Relaxed structures: Fm-3m Mg2Si(110) on Fm-3m Ar(110)

2 cells of Mg2Si(110) on 3 of Ar(110), with [001] along [1-1-2]; the film is strained by +0.3% and +0.3% in the plane and +0.0% along its normal. The learned potential PET-MAD placed the film on the substrate, for up to three pairs of terminations. DFT then relaxed up to 6 Å on each side of the interface, with the rest of the substrate held and the rest of the film rigid, and the same atoms of each slab alone.

The interface (30 Ar, 40 Mg and 20 Si atoms), relaxed in r2SCAN+rVV10:
90
Lattice="3.6603 5.1765 0 -7.3206 5.1765 0 0 0 56" pbc="T T F"
Ar -1.846 2.585 7.407
Ar 1.814 2.585 7.407
Ar -1.846 7.762 7.407
Ar -3.669 5.165 9.332
Ar -0.009 5.165 9.332
Ar 3.651 5.165 9.332
Ar -1.841 2.585 11.242
Ar 1.82 2.585 11.242
Ar -1.841 7.761 11.242
Ar 0 0 13.239
Ar -3.66 5.176 13.239
Ar 0 5.177 13.239
Ar -1.83 2.588 15.07
Ar 1.83 2.588 15.07
Ar -1.83 7.765 15.07
Ar 0 0 16.9
Ar -3.66 5.176 16.9
Ar 0 5.177 16.9
Ar -1.83 2.588 18.73
Ar 1.83 2.588 18.73
Ar -1.83 7.765 18.73
Ar -7.287 5.165 20.478
Ar -0.604 5.612 21.338
Ar -4.091 4.193 21.803
Ar -4.966 7.649 22.297
Ar -1.197 2.308 22.713
Ar -2.217 7.207 24.473
Ar 0.857 4.842 24.615
Ar -6.267 5.745 25.109
Ar -2.93 3.804 25.337
Si -0.803 5.91 28.467
Si -4.466 8.497 28.456
Mg 0.186 3.43 28.583
Mg 1.863 5.801 28.584
Mg -3.472 6.02 28.586
Mg -1.798 8.388 28.584
Si -0.804 2.028 30.673
Si -4.466 4.616 30.671
Mg -1.703 4.638 30.712
Mg -5.365 7.227 30.709
Mg 0.095 7.181 30.712
Mg -3.567 9.77 30.709
Mg 0.116 3.33 32.954
Mg -3.545 5.919 32.953
Si -0.806 5.91 32.98
Mg 1.934 5.901 32.953
Si -4.465 8.498 32.978
Mg -1.727 8.489 32.953
Si -0.806 2.027 35.192
Si -4.466 4.616 35.192
Mg -1.721 4.616 35.192
Mg -5.381 7.204 35.192
Mg 0.109 7.204 35.192
Mg -3.551 9.792 35.192
Mg 0.109 3.322 37.427
Mg -3.551 5.91 37.427
Si -0.806 5.91 37.427
Mg 1.94 5.91 37.427
Si -4.466 8.498 37.427
Mg -1.721 8.498 37.427
Si -0.806 2.027 39.663
Si -4.466 4.616 39.663
Mg -1.721 4.616 39.663
Mg -5.381 7.204 39.663
Mg 0.109 7.204 39.663
Mg -3.551 9.792 39.663
Mg 0.109 3.322 41.898
Mg -3.551 5.91 41.898
Si -0.806 5.91 41.898
Mg 1.94 5.91 41.898
Si -4.466 8.498 41.898
Mg -1.721 8.498 41.898
Si -0.806 2.027 44.134
Si -4.466 4.616 44.134
Mg -1.721 4.616 44.134
Mg -5.381 7.204 44.134
Mg 0.109 7.204 44.134
Mg -3.551 9.792 44.134
Mg 0.095 3.301 46.383
Mg -3.565 5.89 46.383
Si -0.805 5.912 46.406
Mg 1.955 5.929 46.384
Si -4.465 8.5 46.406
Mg -1.706 8.518 46.384
Mg -1.799 4.507 48.5
Mg -5.46 7.095 48.5
Mg 0.184 7.308 48.499
Mg -3.476 9.896 48.499
Si -0.807 2.025 48.617
Si -4.468 4.613 48.617

The strained slab of Fm-3m Mg2Si(110) alone (40 Mg and 20 Si atoms), relaxed in r2SCAN+rVV10:
60
Lattice="3.6603 5.1765 0 -7.3206 5.1765 0 0 0 33.6" pbc="T T F"
Si -0.806 5.907 6.74
Si -4.467 8.496 6.741
Mg 0.183 3.427 6.861
Mg 1.86 5.801 6.858
Mg -3.477 6.014 6.859
Mg -1.801 8.387 6.86
Si -0.807 2.028 8.949
Si -4.468 4.616 8.949
Mg -1.708 4.636 8.976
Mg -5.366 7.225 8.976
Mg 0.092 7.181 8.976
Mg -3.569 9.77 8.976
Mg 0.115 3.331 11.211
Mg -3.547 5.919 11.212
Si -0.807 5.91 11.242
Mg 1.931 5.9 11.21
Si -4.469 8.497 11.241
Mg -1.731 8.489 11.21
Si -0.81 2.026 13.435
Si -4.47 4.614 13.435
Mg -1.725 4.615 13.435
Mg -5.385 7.203 13.435
Mg 0.105 7.203 13.435
Mg -3.555 9.791 13.435
Mg 0.105 3.32 15.671
Mg -3.555 5.909 15.671
Si -0.81 5.909 15.671
Mg 1.935 5.909 15.671
Si -4.47 8.497 15.671
Mg -1.725 8.497 15.671
Si -0.81 2.026 17.906
Si -4.47 4.614 17.906
Mg -1.725 4.615 17.906
Mg -5.385 7.203 17.906
Mg 0.105 7.203 17.906
Mg -3.555 9.791 17.906
Mg 0.105 3.32 20.142
Mg -3.555 5.909 20.142
Si -0.81 5.909 20.142
Mg 1.935 5.909 20.142
Si -4.47 8.497 20.142
Mg -1.725 8.497 20.142
Si -0.81 2.026 22.377
Si -4.47 4.614 22.377
Mg -1.725 4.615 22.377
Mg -5.385 7.203 22.377
Mg 0.105 7.203 22.377
Mg -3.555 9.791 22.377
Mg 0.091 3.3 24.627
Mg -3.569 5.888 24.627
Si -0.809 5.911 24.65
Mg 1.951 5.928 24.627
Si -4.47 8.499 24.65
Mg -1.71 8.517 24.627
Mg -1.803 4.506 26.744
Mg -5.464 7.094 26.744
Mg 0.18 7.307 26.743
Mg -3.48 9.895 26.743
Si -0.811 2.024 26.86
Si -4.472 4.612 26.86
